Relaxed structures from a DFT study of N on O's site in amorphous Ga-Zn oxide (Ga:Zn = 2:1)

They can include metastable forms and reference structures, such as a clean host or a free molecule. Learned potentials proposed many of the starting structures, and made any amorphous part.

A periodic cell (Ga48NO95Zn24, charge +1), relaxed in r2SCAN:
168
Lattice="12.9038 0 0 0 12.9038 0 0 0 12.9038" pbc="T T T"
Zn 2.519 4.623 0.038
Ga 5.568 2.664 0.108
O 10.902 2.711 0.163
O 9.444 5.129 0.209
Ga 9.107 3.325 0.264
Ga 12.251 10.855 0.277
O 9.098 0.242 0.386
Ga 4.785 9.233 0.447
O 5.796 0.717 0.52
O 4.381 11.007 0.496
O 0.826 3.515 0.557
O 3.758 3.048 0.693
O 1.868 0.628 1.06
O 11.615 12.474 1.098
O 9.202 10.361 1.151
O 11.986 6.062 1.309
O 6.423 8.886 1.291
O 11.728 9.389 1.276
Ga 1.91 7.589 1.543
O 2.088 5.779 1.596
Ga 6.987 7.089 1.63
O 8.829 7.258 1.553
O 3.673 8.264 1.578
Ga 9.85 11.991 1.606
Ga 5.213 12.191 1.6
Ga 10.191 6.037 1.803
O 5.961 3.206 1.909
Zn 0.051 0.742 1.989
O 8.932 2.635 1.996
Zn 0.471 4.751 2.047
Ga 7.704 9.957 2.008
O 6.87 11.657 2.261
Ga 4.162 3.386 2.467
Zn 10.683 2.997 2.598
Ga 2.599 0.545 2.764
O 1.012 8.415 2.95
O 12.304 2.26 3.04
Ga 7.438 2.965 2.983
Ga 12.169 9.043 2.982
O 4.09 12.411 3.036
O 5.955 6.838 3.1
O 10.311 4.841 3.187
Ga 4.508 7.955 3.249
O 3.108 2.202 3.446
O 9.434 12.272 3.369
O 1.03 12.833 3.484
O 4.144 4.647 3.725
O 11.006 7.733 3.655
O 8.092 9.302 3.722
Ga 7.65 12.63 3.663
O 5.011 9.633 3.897
O 7.137 1.427 4.002
O 7.594 4.478 3.958
O 0.654 4.682 3.997
O 11.949 10.583 4.06
O 3.179 7.325 4.324
Zn 5.841 5.259 4.405
Zn 2.48 5.452 4.424
Zn 3.761 11.087 4.505
Ga 0.185 2.965 4.554
Ga 9.473 8.232 4.567
Zn 12.21 6.285 4.655
O 1.89 10.477 4.698
Ga 0.454 11.629 4.715
Ga 9.261 5.056 4.765
Ga 1.797 8.58 4.832
Ga 6.605 9.766 4.773
Zn 10.226 11.114 4.776
O 8.518 6.76 4.964
O 7.089 11.534 5.061
Ga 3.117 2.487 5.342
O 1.393 1.897 5.508
O 0.741 7.197 5.456
Zn 6.416 1.91 5.749
O 10.898 5.499 5.763
O 4.469 1.436 5.898
O 9.826 9.452 5.941
O 12.078 2.841 6.103
O 2.955 4.191 6.124
O 9.166 3.667 6.196
O 5.26 6.183 6.169
Zn 7.071 6.914 6.216
O 12.613 12.6 6.173
O 6.274 3.716 6.263
O 6.56 8.778 6.292
O 9.603 12.253 6.269
O 4.319 11.443 6.392
O 2.801 8.863 6.49
Zn 3.736 7.226 6.571
Ga 7.847 11.996 6.692
Ga 10.902 4.027 6.854
Ga 0.229 1.444 6.97
Ga 4.854 0.151 7.183
N 6.793 0.557 7.167
Zn 4.838 4.53 7.18
Ga 7.741 4.075 7.269
O 12.56 9.033 7.311
Ga 11.097 12.511 7.28
Zn 0.652 7.356 7.432
Ga 10.8 9.398 7.509
Ga 3.325 10.286 7.455
O 7.832 5.883 7.66
Ga 2.301 4.731 7.84
O 2.38 6.515 7.769
O 11.356 1.243 8.028
Ga 6.359 9.339 8
O 7.288 10.899 8.06
O 1.278 1.194 8.44
O 2.063 11.143 8.432
O 11.226 11.075 8.408
O 0.773 4.071 8.514
O 7.332 0.59 8.553
O 4.621 9.418 8.607
Zn 0.414 10.288 8.551
O 3.815 4.055 8.729
O 10.869 4.196 8.69
O 4.29 0.382 8.853
O 7.538 3.532 9.004
O 12.413 6.676 8.965
O 10.198 8.644 9.131
O 7.306 8.311 9.208
Ga 7.306 6.412 9.315
Zn 2.458 12.822 9.309
Ga 12.4 4.934 9.523
Zn 1.326 2.565 9.724
Ga 11.11 1.721 9.775
Zn 9.293 4.241 9.82
Ga 7.174 11.812 9.764
Ga 7.689 1.942 9.854
O 5.694 5.992 9.94
Ga 11.721 8 10.024
Ga 8.694 9.081 10.19
O 0.242 9.179 10.172
O 8.677 10.911 10.342
Zn 10.589 11.422 10.305
O 9.451 2.345 10.4
Ga 4.557 9.796 10.44
Ga 4.058 3.915 10.547
O 8.65 5.886 10.477
O 12.404 2.784 10.554
O 5.614 11.28 10.576
Zn 4.859 0.53 10.696
O 11.295 0.22 10.791
O 7.146 0.492 10.91
O 2.395 3.221 11.143
O 5.216 2.571 11.166
O 2.927 10.055 11.153
O 2.966 0.3 11.281
O 12.537 5.202 11.418
Ga 5.289 6.551 11.604
Ga 1.338 9.301 11.613
O 11.173 7.589 11.732
O 5 8.414 11.701
O 3.952 5.318 11.814
O 11.102 10.475 11.845
O 8.601 8.332 11.851
Ga 12.394 3.53 12.245
Ga 8.52 6.515 12.211
Zn 10.807 0.811 12.487
Zn 2.442 1.818 12.539
O 7.539 2.644 12.498
Zn 2.712 11.715 12.452
Ga 12.498 6.692 12.562
Ga 7.508 0.75 12.691
O 1.151 7.761 12.703
O 1.094 10.707 12.825
O 6.707 6.29 12.86
Zn 10.161 9.063 12.85

A periodic cell (Ga48NO95Zn24, charge +1), relaxed in HSE06:
168
Lattice="12.9038 0 0 0 12.9038 0 0 0 12.9038" pbc="T T T"
Zn 2.519 4.62 0.046
Ga 5.566 2.652 0.123
O 10.885 2.714 0.143
O 9.419 5.121 0.21
Ga 9.099 3.316 0.284
Ga 12.25 10.865 0.277
O 9.083 0.244 0.385
Ga 4.787 9.232 0.445
O 5.8 0.706 0.512
O 4.389 11.002 0.489
O 0.802 3.541 0.554
O 3.761 3.049 0.707
O 1.847 0.659 1.081
O 9.183 10.368 1.143
O 11.605 12.477 1.096
O 11.964 6.064 1.295
O 6.423 8.892 1.287
O 11.72 9.424 1.296
Ga 1.906 7.603 1.539
O 2.08 5.798 1.589
Ga 6.986 7.1 1.618
O 8.824 7.248 1.554
O 3.668 8.278 1.576
Ga 9.841 11.99 1.594
Ga 5.213 12.188 1.592
Ga 10.172 6.018 1.783
O 5.957 3.177 1.926
Zn 0.04 0.741 2.012
O 8.928 2.638 2.013
Zn 0.465 4.776 2.043
Ga 7.698 9.963 2.013
O 6.859 11.653 2.271
Ga 4.165 3.365 2.478
Zn 10.665 2.997 2.643
Ga 2.594 0.544 2.766
O 1.01 8.424 2.946
Ga 7.434 2.957 2.999
Ga 12.173 9.06 2.99
O 4.079 12.402 3.016
O 12.284 2.254 3.071
O 5.944 6.842 3.074
O 10.288 4.848 3.182
Ga 4.503 7.958 3.24
O 9.425 12.262 3.356
O 3.128 2.184 3.465
O 1.035 12.832 3.495
O 4.137 4.644 3.711
O 11.015 7.761 3.677
O 8.089 9.296 3.719
Ga 7.649 12.621 3.665
O 5.016 9.622 3.903
O 7.147 1.416 4.011
O 7.585 4.468 3.975
O 0.654 4.679 3.993
O 11.958 10.594 4.071
O 3.178 7.326 4.314
Zn 5.83 5.273 4.38
Zn 2.481 5.446 4.408
Zn 3.764 11.082 4.5
Ga 0.181 2.974 4.564
Ga 9.474 8.237 4.572
Zn 12.206 6.314 4.665
O 1.891 10.475 4.701
Ga 0.461 11.63 4.722
Ga 9.255 5.065 4.766
Ga 1.805 8.581 4.83
Ga 6.608 9.756 4.774
Zn 10.232 11.124 4.772
O 8.521 6.766 4.97
O 7.104 11.519 5.061
Ga 3.115 2.476 5.357
O 1.388 1.908 5.513
O 0.744 7.214 5.458
O 10.9 5.495 5.75
Zn 6.414 1.889 5.758
O 4.464 1.429 5.912
O 9.832 9.456 5.942
O 12.089 2.853 6.12
O 2.963 4.179 6.135
O 9.173 3.681 6.197
O 5.269 6.174 6.152
Zn 7.075 6.916 6.229
O 12.621 12.601 6.18
O 6.281 3.686 6.29
O 6.563 8.78 6.298
O 9.607 12.254 6.271
O 4.319 11.441 6.392
O 2.823 8.867 6.477
Zn 3.742 7.221 6.561
Ga 7.855 11.979 6.688
Ga 10.904 4.037 6.851
Ga 0.232 1.443 6.971
Ga 4.861 0.139 7.182
N 6.798 0.53 7.175
Zn 4.837 4.518 7.167
Ga 7.745 4.073 7.268
O 12.559 9.044 7.316
Ga 11.102 12.514 7.275
Zn 0.664 7.371 7.432
Ga 10.804 9.406 7.508
Ga 3.334 10.283 7.452
O 7.823 5.874 7.667
Ga 2.315 4.738 7.85
O 2.39 6.516 7.76
O 11.365 1.237 8.03
Ga 6.369 9.338 8.005
O 7.301 10.892 8.062
O 1.277 1.209 8.442
O 2.075 11.135 8.429
O 11.223 11.083 8.401
O 7.321 0.571 8.534
O 0.788 4.1 8.536
O 4.633 9.421 8.607
Zn 0.415 10.297 8.553
O 3.821 4.069 8.742
O 10.881 4.23 8.682
O 4.293 0.374 8.847
O 7.563 3.51 8.994
O 12.423 6.7 8.967
O 10.203 8.656 9.129
O 7.32 8.307 9.201
Ga 7.312 6.41 9.319
Zn 2.458 12.826 9.291
Ga 12.403 4.965 9.514
Zn 1.313 2.584 9.729
Ga 11.131 1.7 9.779
Ga 7.734 1.91 9.806
Zn 9.303 4.23 9.807
Ga 7.172 11.801 9.767
O 5.701 6.009 9.941
Ga 11.724 8.018 10.022
Ga 8.697 9.075 10.189
O 0.243 9.191 10.172
O 8.673 10.902 10.34
Zn 10.587 11.412 10.307
O 9.47 2.326 10.37
Ga 4.561 9.787 10.438
O 8.644 5.869 10.478
O 12.405 2.767 10.566
Ga 4.046 3.913 10.559
O 5.619 11.264 10.571
Zn 4.846 0.567 10.684
O 11.292 0.208 10.798
O 7.154 0.498 10.89
O 5.196 2.573 11.191
O 2.394 3.216 11.154
O 2.932 10.027 11.155
O 2.961 0.294 11.28
O 12.517 5.203 11.407
Ga 5.283 6.551 11.6
Ga 1.332 9.298 11.611
O 11.188 7.601 11.726
O 5 8.412 11.704
O 3.949 5.322 11.81
O 8.614 8.315 11.842
O 11.105 10.475 11.849
Ga 12.38 3.535 12.239
Ga 8.506 6.504 12.202
Zn 2.725 11.687 12.421
Zn 10.794 0.811 12.488
Zn 2.448 1.807 12.542
O 7.535 2.641 12.518
Ga 12.492 6.689 12.555
Ga 7.503 0.754 12.668
O 1.138 7.766 12.704
O 1.087 10.712 12.805
O 6.701 6.3 12.854
Zn 10.161 9.07 12.852

A periodic cell (Ga48NO95Zn24, net moment 1 μB), relaxed in r2SCAN:
168
Lattice="12.9038 0 0 0 12.9038 0 0 0 12.9038" pbc="T T T"
O 6.682 6.248 0.016
Ga 5.551 2.727 0.136
Zn 2.463 4.65 0.075
O 9.023 0.219 0.233
O 10.908 2.704 0.164
Ga 9.11 3.292 0.244
O 9.416 5.114 0.237
Ga 12.232 10.869 0.273
O 5.786 0.759 0.475
Ga 4.787 9.278 0.468
O 4.377 11.047 0.525
O 0.796 3.583 0.591
O 3.719 3.089 0.712
O 1.828 0.68 1.033
O 9.134 10.361 1.12
O 11.547 12.482 1.083
O 11.958 6.101 1.298
O 6.415 8.888 1.315
O 11.701 9.413 1.289
Ga 9.749 12.02 1.536
O 2.067 5.83 1.645
Ga 1.915 7.64 1.566
O 3.667 8.339 1.624
Ga 5.232 12.25 1.599
Ga 6.997 7.097 1.668
O 8.822 7.274 1.696
Ga 10.172 6.048 1.81
O 5.917 3.314 1.904
Zn 0.005 0.726 1.98
O 8.925 2.627 1.981
Zn 0.432 4.817 2.072
Ga 7.671 9.978 2.061
O 6.841 11.667 2.328
Ga 4.104 3.459 2.474
Zn 10.659 3.002 2.598
Ga 2.567 0.584 2.734
Ga 7.419 3.005 2.927
O 12.256 2.236 3.047
O 0.987 8.441 2.974
Ga 12.144 9.078 2.995
O 4.073 12.472 3.018
O 5.933 6.856 3.117
O 10.312 4.848 3.19
Ga 4.549 8.044 3.283
O 9.406 12.302 3.317
O 3.05 2.249 3.422
O 1.015 12.816 3.448
O 11.015 7.756 3.703
Ga 7.642 12.633 3.749
O 7.022 1.433 3.836
O 4.077 4.688 3.763
O 8.089 9.359 3.776
O 7.581 4.511 3.919
O 0.591 4.696 4.006
O 5.073 9.704 3.952
O 11.932 10.607 4.08
O 3.211 7.407 4.342
Zn 5.808 5.277 4.396
Zn 2.407 5.548 4.466
Zn 3.756 11.127 4.479
Ga 0.096 2.986 4.553
Ga 9.451 8.248 4.576
Ga 9.246 5.08 4.749
Zn 12.199 6.323 4.694
O 1.891 10.496 4.696
Ga 0.445 11.649 4.725
Ga 1.795 8.606 4.837
Zn 10.183 11.143 4.76
Ga 6.647 9.889 4.9
O 8.505 6.775 5.011
O 7.203 11.611 5.224
Ga 3.004 2.545 5.311
O 0.835 7.12 5.447
O 1.31 1.906 5.465
Zn 6.154 1.904 5.49
O 10.874 5.541 5.783
O 4.266 1.424 5.888
O 9.827 9.457 5.947
O 12.033 2.854 6.123
O 6.175 3.688 6.143
O 9.166 3.67 6.115
O 2.88 4.231 6.126
O 5.228 6.199 6.178
O 9.663 12.307 6.221
O 12.647 12.588 6.214
Zn 7.054 6.894 6.255
O 6.551 8.765 6.33
O 4.29 11.423 6.377
O 2.718 8.87 6.548
Zn 3.734 7.273 6.586
N 6.662 0.639 6.843
Ga 10.872 4.058 6.854
Ga 0.241 1.446 6.979
Ga 7.996 12.256 7.032
Ga 4.837 0.138 7.127
Ga 7.676 3.894 7.148
Zn 4.786 4.526 7.128
O 12.586 9.027 7.27
Ga 11.092 12.511 7.311
Zn 0.723 7.394 7.44
Ga 10.82 9.375 7.486
Ga 3.314 10.293 7.478
O 7.663 5.686 7.666
O 2.423 6.537 7.83
Ga 2.279 4.758 7.856
Ga 6.343 9.339 8.036
O 11.47 1.224 8.068
O 7.155 10.944 8.101
O 1.391 1.253 8.397
O 11.257 11.04 8.404
O 2.057 11.167 8.447
O 0.753 4.086 8.513
Zn 0.394 10.328 8.518
O 4.59 9.384 8.625
O 3.803 4.064 8.721
O 10.848 4.229 8.691
O 4.371 0.253 8.85
O 7.723 3.111 8.788
O 8.675 12.875 8.769
O 12.468 6.691 8.959
O 10.22 8.558 9.084
O 7.285 8.184 9.172
Ga 7.192 6.288 9.305
Zn 2.498 12.836 9.309
Ga 8.171 1.525 9.547
Ga 12.382 4.957 9.516
Zn 1.389 2.597 9.711
Ga 11.251 1.638 9.825
Zn 9.234 4.099 9.764
Ga 7.319 11.656 9.865
Ga 11.772 8.019 10.006
O 5.633 5.858 10.064
O 0.287 9.198 10.143
Ga 8.711 8.882 10.173
Zn 10.552 11.392 10.291
O 9.602 2.283 10.486
O 8.532 5.713 10.451
Ga 4.586 9.771 10.463
O 8.736 10.669 10.456
Zn 4.879 0.849 10.588
O 12.49 2.747 10.59
Ga 4.05 4.074 10.556
O 7.028 0.528 10.711
O 5.817 11.043 10.714
O 11.398 0.131 10.826
O 2.395 3.296 11.147
O 5.155 2.721 11.221
O 2.954 10.081 11.171
O 3.025 0.363 11.256
O 12.499 5.208 11.413
Ga 1.343 9.347 11.613
Ga 5.25 6.557 11.701
O 11.205 7.618 11.701
O 4.965 8.388 11.756
O 11.116 10.44 11.835
O 3.838 5.424 11.865
O 8.615 8.167 11.852
Ga 8.45 6.375 12.17
Ga 12.397 3.538 12.25
Zn 2.749 11.755 12.412
Ga 7.444 0.8 12.516
Zn 10.791 0.809 12.46
Zn 2.46 1.857 12.516
O 7.515 2.677 12.508
Ga 12.501 6.717 12.556
O 1.147 7.806 12.721
Zn 10.124 9.067 12.829
O 1.085 10.771 12.8

A periodic cell (Ga48NO95Zn24, net moment 1 μB), relaxed in HSE06:
168
Lattice="12.9038 0 0 0 12.9038 0 0 0 12.9038" pbc="T T T"
O 6.677 6.258 0.005
Ga 5.55 2.711 0.14
O 10.897 2.707 0.148
Zn 2.469 4.646 0.08
O 9.017 0.22 0.245
Ga 9.105 3.284 0.248
O 9.397 5.106 0.229
Ga 12.239 10.879 0.276
O 5.789 0.748 0.478
Ga 4.792 9.272 0.469
O 4.392 11.04 0.515
O 0.778 3.607 0.582
O 3.724 3.084 0.716
O 1.805 0.708 1.059
O 9.126 10.364 1.124
O 11.545 12.485 1.086
O 11.937 6.1 1.285
O 6.419 8.892 1.314
O 11.701 9.444 1.306
Ga 9.751 12.015 1.535
O 2.062 5.846 1.637
Ga 1.913 7.651 1.565
O 3.663 8.351 1.626
Ga 5.231 12.24 1.599
Ga 6.994 7.104 1.653
O 8.814 7.257 1.69
Ga 10.153 6.028 1.788
O 5.915 3.29 1.909
Zn 12.9 0.73 2.006
O 8.917 2.635 1.983
Zn 0.43 4.837 2.065
Ga 7.67 9.98 2.068
O 6.833 11.661 2.337
Ga 4.109 3.435 2.478
Zn 10.639 3.001 2.627
Ga 2.563 0.58 2.739
Ga 7.415 2.999 2.934
O 0.986 8.447 2.971
Ga 12.148 9.093 3.003
O 4.06 12.456 3.002
O 12.235 2.237 3.074
O 5.921 6.857 3.09
O 10.289 4.851 3.182
Ga 4.544 8.044 3.279
O 9.399 12.295 3.311
O 3.07 2.232 3.435
O 1.018 12.82 3.467
O 4.073 4.677 3.747
O 11.022 7.781 3.719
O 7.032 1.426 3.839
O 8.09 9.353 3.777
Ga 7.641 12.625 3.753
O 7.57 4.498 3.933
O 0.592 4.696 4
O 5.077 9.691 3.963
O 11.937 10.617 4.089
O 3.206 7.403 4.332
Zn 5.798 5.289 4.375
Zn 2.413 5.54 4.445
Zn 3.757 11.117 4.481
Ga 0.09 2.998 4.563
Ga 9.454 8.25 4.583
Ga 9.239 5.085 4.747
Zn 12.196 6.347 4.698
O 1.887 10.493 4.697
Ga 0.449 11.649 4.733
Ga 1.8 8.606 4.837
Zn 10.184 11.151 4.763
Ga 6.653 9.881 4.902
O 8.508 6.777 5.013
O 7.213 11.599 5.222
Ga 3.002 2.54 5.319
O 0.829 7.139 5.45
O 1.304 1.924 5.47
Zn 6.147 1.896 5.485
O 10.874 5.535 5.766
O 4.261 1.421 5.894
O 9.838 9.455 5.95
O 12.038 2.865 6.136
O 9.167 3.683 6.116
O 2.888 4.224 6.132
O 6.179 3.663 6.169
O 5.239 6.194 6.159
O 9.666 12.309 6.229
O 12.651 12.592 6.22
Zn 7.061 6.896 6.267
O 6.559 8.768 6.337
O 4.282 11.428 6.382
O 2.744 8.875 6.532
Zn 3.74 7.267 6.577
N 6.657 0.617 6.835
Ga 10.87 4.067 6.849
Ga 0.239 1.446 6.979
Ga 8.001 12.25 7.035
Ga 4.83 0.138 7.125
Zn 4.788 4.523 7.119
Ga 7.679 3.892 7.151
O 12.589 9.036 7.282
Ga 11.097 12.517 7.311
Zn 0.726 7.399 7.439
Ga 10.828 9.383 7.487
Ga 3.323 10.288 7.479
O 7.658 5.68 7.671
O 2.429 6.539 7.817
Ga 2.29 4.765 7.86
Ga 6.354 9.341 8.04
O 11.471 1.223 8.072
O 7.168 10.939 8.103
O 1.379 1.261 8.401
O 11.26 11.048 8.399
O 0.765 4.111 8.53
Zn 0.4 10.333 8.527
O 2.071 11.159 8.45
O 4.602 9.382 8.623
O 3.806 4.081 8.73
O 10.852 4.255 8.68
O 4.367 0.278 8.842
O 7.737 3.099 8.78
O 8.658 12.876 8.769
O 12.471 6.702 8.959
O 10.229 8.57 9.083
O 7.306 8.188 9.164
Ga 7.203 6.296 9.305
Zn 2.499 12.843 9.291
Ga 12.379 4.974 9.51
Ga 8.17 1.522 9.554
Zn 1.366 2.611 9.713
Zn 9.238 4.096 9.748
Ga 11.249 1.634 9.827
Ga 7.327 11.651 9.863
Ga 11.777 8.029 10.001
O 5.641 5.89 10.052
O 0.289 9.202 10.147
Ga 8.721 8.883 10.171
Zn 10.56 11.389 10.293
O 8.529 5.705 10.45
O 9.603 2.282 10.475
Ga 4.593 9.754 10.461
O 8.741 10.667 10.454
Zn 4.875 0.846 10.587
O 12.476 2.749 10.591
Ga 4.034 4.052 10.563
O 7.035 0.52 10.717
O 5.822 11.026 10.693
O 11.391 0.136 10.829
O 5.152 2.715 11.229
O 2.394 3.275 11.152
O 2.96 10.049 11.17
O 3.027 0.35 11.259
O 12.485 5.213 11.406
Ga 1.342 9.338 11.613
Ga 5.245 6.552 11.689
O 11.222 7.633 11.695
O 8.633 8.155 11.841
O 4.965 8.382 11.761
O 11.121 10.451 11.845
O 3.843 5.413 11.853
Ga 12.383 3.547 12.244
Ga 8.439 6.37 12.16
Zn 2.768 11.72 12.383
Ga 7.443 0.793 12.518
Zn 10.783 0.805 12.466
Zn 2.463 1.838 12.522
O 7.512 2.665 12.518
Ga 12.497 6.717 12.552
O 1.14 7.806 12.724
Zn 10.127 9.08 12.828
O 1.085 10.769 12.783

A periodic cell (Ga48NO95Zn24, charge -1), relaxed in r2SCAN:
168
Lattice="12.9038 0 0 0 12.9038 0 0 0 12.9038" pbc="T T T"
O 6.673 6.229 0.044
O 9.044 0.223 0.123
Ga 5.605 2.651 0.124
O 9.463 5.039 0.153
O 5.825 0.662 0.298
O 11.142 2.702 0.341
Zn 2.578 4.687 0.273
Ga 12.224 10.886 0.328
Ga 4.795 9.263 0.484
O 0.917 3.689 0.638
O 4.343 11.017 0.563
O 3.782 3.043 0.745
O 1.806 0.711 1.074
O 9.106 10.37 1.097
O 11.546 12.496 1.14
O 11.95 6.107 1.302
O 6.426 8.885 1.321
O 11.686 9.424 1.325
Ga 9.707 12.044 1.479
Ga 5.261 12.255 1.542
O 8.824 7.181 1.602
Ga 1.907 7.701 1.609
O 3.685 8.319 1.646
Ga 10.145 5.923 1.742
Ga 6.996 7.09 1.686
O 8.988 2.617 1.813
O 5.984 3.074 1.95
O 2.079 5.888 1.86
Zn 12.902 0.75 2.056
Zn 0.362 4.83 2.116
Ga 7.67 9.991 2.072
O 6.841 11.679 2.344
Zn 10.722 2.982 2.45
Ga 4.223 3.289 2.53
Ga 2.572 0.558 2.756
Ga 7.563 2.949 2.89
O 1.018 8.568 2.978
Ga 12.144 9.118 3.042
O 4.114 12.482 2.989
O 12.321 2.301 3.079
O 10.369 4.82 3.181
O 5.962 6.876 3.158
Ga 4.55 8.037 3.313
O 9.418 12.274 3.281
O 3.091 2.196 3.497
O 1.026 12.812 3.486
O 4.191 4.67 3.657
O 11.01 7.814 3.745
O 8.068 9.338 3.777
Ga 7.681 12.628 3.758
O 7.656 4.495 3.856
O 7.208 1.456 3.977
O 0.632 4.737 4.048
Zn 2.492 5.539 3.997
O 5.052 9.699 3.982
O 11.982 10.644 4.12
O 3.168 7.392 4.326
Zn 5.89 5.225 4.393
Zn 3.799 11.187 4.529
Ga 0.141 3.013 4.61
Ga 9.462 8.286 4.63
Ga 9.3 5.075 4.738
Zn 12.202 6.363 4.715
O 1.923 10.589 4.799
Zn 10.3 11.247 4.806
Ga 0.445 11.723 4.84
Ga 1.797 8.691 4.861
Ga 6.638 9.876 4.896
O 8.54 6.775 5.025
O 7.135 11.621 5.224
Ga 3.046 2.425 5.406
O 1.318 1.88 5.514
O 0.675 7.374 5.463
Zn 6.33 1.842 5.665
O 10.913 5.522 5.796
O 4.389 1.35 5.919
O 9.803 9.526 5.979
O 12.037 2.85 6.141
O 9.183 3.703 6.133
O 5.252 6.183 6.127
O 6.244 3.694 6.163
O 2.992 4.119 6.154
Zn 7.054 6.91 6.236
O 9.591 12.372 6.167
O 12.521 12.6 6.274
O 6.608 8.798 6.361
O 4.379 11.423 6.436
Zn 3.681 7.18 6.478
O 2.819 8.87 6.508
Ga 10.889 4.048 6.897
Ga 7.907 12.22 6.932
Ga 0.174 1.373 7.006
Zn 4.796 4.497 7.102
Ga 4.925 0.135 7.236
Ga 7.721 3.988 7.186
N 6.745 0.756 7.264
Zn 0.657 7.4 7.438
O 12.527 9.051 7.421
Ga 10.778 9.483 7.53
Ga 3.321 10.297 7.476
Ga 10.699 12.719 7.596
O 7.66 5.764 7.696
O 2.356 6.493 7.71
Ga 2.279 4.709 7.807
Ga 6.342 9.366 8.055
O 11.476 1.365 8.183
O 7.153 10.995 8.182
O 1.424 1.218 8.36
O 2.039 11.135 8.44
O 0.754 4.074 8.511
O 11.193 11.13 8.453
Zn 0.315 10.438 8.562
O 9.065 0.102 8.662
O 3.81 4.099 8.744
O 10.826 4.201 8.744
O 4.594 9.4 8.65
Ga 7.682 1.321 8.829
O 7.857 3.128 8.794
O 4.34 0.124 8.932
O 12.459 6.661 8.981
O 10.197 8.589 9.106
O 7.272 8.243 9.218
Ga 7.18 6.348 9.339
Zn 2.45 12.794 9.328
Ga 12.386 4.919 9.548
Zn 1.36 2.544 9.678
Ga 11.109 1.813 9.939
Zn 9.188 4.093 9.876
Ga 11.772 8.03 9.973
Ga 7.181 11.534 9.996
O 5.612 5.906 10.067
Ga 8.723 8.897 10.216
O 0.257 9.234 10.177
Zn 10.493 11.502 10.354
O 7.03 0.468 10.482
O 8.515 5.772 10.469
Ga 4.523 9.68 10.49
O 8.705 10.698 10.495
Zn 4.788 0.847 10.627
O 12.522 2.802 10.608
Ga 3.976 4.021 10.581
O 11.354 0.243 10.836
O 5.762 10.911 10.892
O 9.699 2.6 10.976
O 2.36 3.22 11.137
O 5.12 2.686 11.211
O 2.908 10.052 11.187
O 2.959 0.327 11.292
O 12.537 5.228 11.442
Ga 1.3 9.335 11.65
Ga 5.246 6.508 11.732
O 11.228 7.665 11.698
O 4.894 8.325 11.796
O 3.832 5.372 11.913
O 8.619 8.179 11.886
O 11.088 10.526 11.885
Ga 8.461 6.376 12.216
Ga 7.505 0.829 12.284
Ga 12.527 3.556 12.282
Zn 2.741 11.715 12.433
Zn 10.91 0.842 12.541
Zn 2.457 1.855 12.547
O 7.472 2.668 12.478
Ga 12.489 6.726 12.56
Ga 9.25 3.175 12.846
O 1.158 7.783 12.763
Zn 10.14 9.081 12.838
O 1.077 10.749 12.856
